Relaxed point defects in Cu2ZnGeTe2S2 (C2)

Each is one defect in a periodic cell, named by the atoms that it adds and removes. Nearby atoms may have rearranged, and its site needn't be the most stable one. Unless it was free, the lattice is the bulk crystal's, which may come from another functional.

One S vacancy (Cu16Ge8S15Te16Zn8), relaxed in r2SCAN+rVV10:
63
Lattice="0 -11.2409 0 10.0213 0 5.1163 -14.9781 16.8613 4.9646" pbc="T T T"
Te -2.002 -1.287 0.715
Cu 2.338 -5.566 1.527
Cu 2.823 -0.272 1.477
Cu -3.862 -2.788 1.593
Cu -3.965 2.728 1.606
S 0.599 -4.187 1.913
S -5.655 -1.445 1.899
S -5.66 4.207 1.898
Ge -0.951 0.577 2.379
Ge -1.231 -5.406 2.524
Ge -7.518 3.005 2.51
Ge 5.039 -8.213 2.603
Ge 5.031 -2.668 2.585
S 3.249 -6.881 3.144
S -3.106 1.323 3.133
S -3.106 -4.244 3.153
S 3.171 -1.496 3.25
Cu -4.861 -0.057 3.483
Cu -4.857 5.596 3.503
Cu 1.327 -2.794 3.554
Cu 1.652 3.167 3.988
Te -0.537 -1.26 4.342
Te -6.723 1.439 4.423
Te -0.546 4.213 4.442
Te -13.05 4.268 4.388
Te -6.75 7.059 4.414
Te -12.999 9.9 4.372
Te 5.818 -4.156 4.545
Te 5.786 1.434 4.511
Zn -2.557 2.554 4.994
Zn -8.768 5.46 5.01
Zn -2.436 8.328 4.992
Zn -8.726 11.072 5.007
Zn 3.797 -5.728 5.14
Zn 9.894 -2.934 5.144
Zn 3.797 -0.188 5.114
Te -10.74 7.164 5.583
Te -10.721 12.698 5.575
Te 1.739 -4.182 5.666
Te 1.761 1.388 5.708
Te -4.491 4.237 5.651
Te -4.492 9.872 5.652
Te 7.92 -7.009 5.769
Cu -0.189 -0.048 6.56
Cu -6.39 2.794 6.575
Cu -0.146 5.595 6.582
Cu -6.372 8.416 6.56
S -8.145 4.202 6.907
S -1.858 7.047 6.922
S -8.099 9.844 6.926
S -1.874 1.427 6.965
Ge -3.699 5.833 7.535
Ge -3.736 11.476 7.55
Ge 2.491 -2.627 7.598
S -5.645 6.941 8.119
S 0.644 4.228 8.207
S 0.659 9.859 8.199
S -5.601 12.648 8.191
Cu -1.101 8.47 8.499
Cu -1.114 2.839 8.568
Cu -7.363 5.508 8.576
Cu -7.32 11.215 8.561
Zn -5.146 8.546 9.645
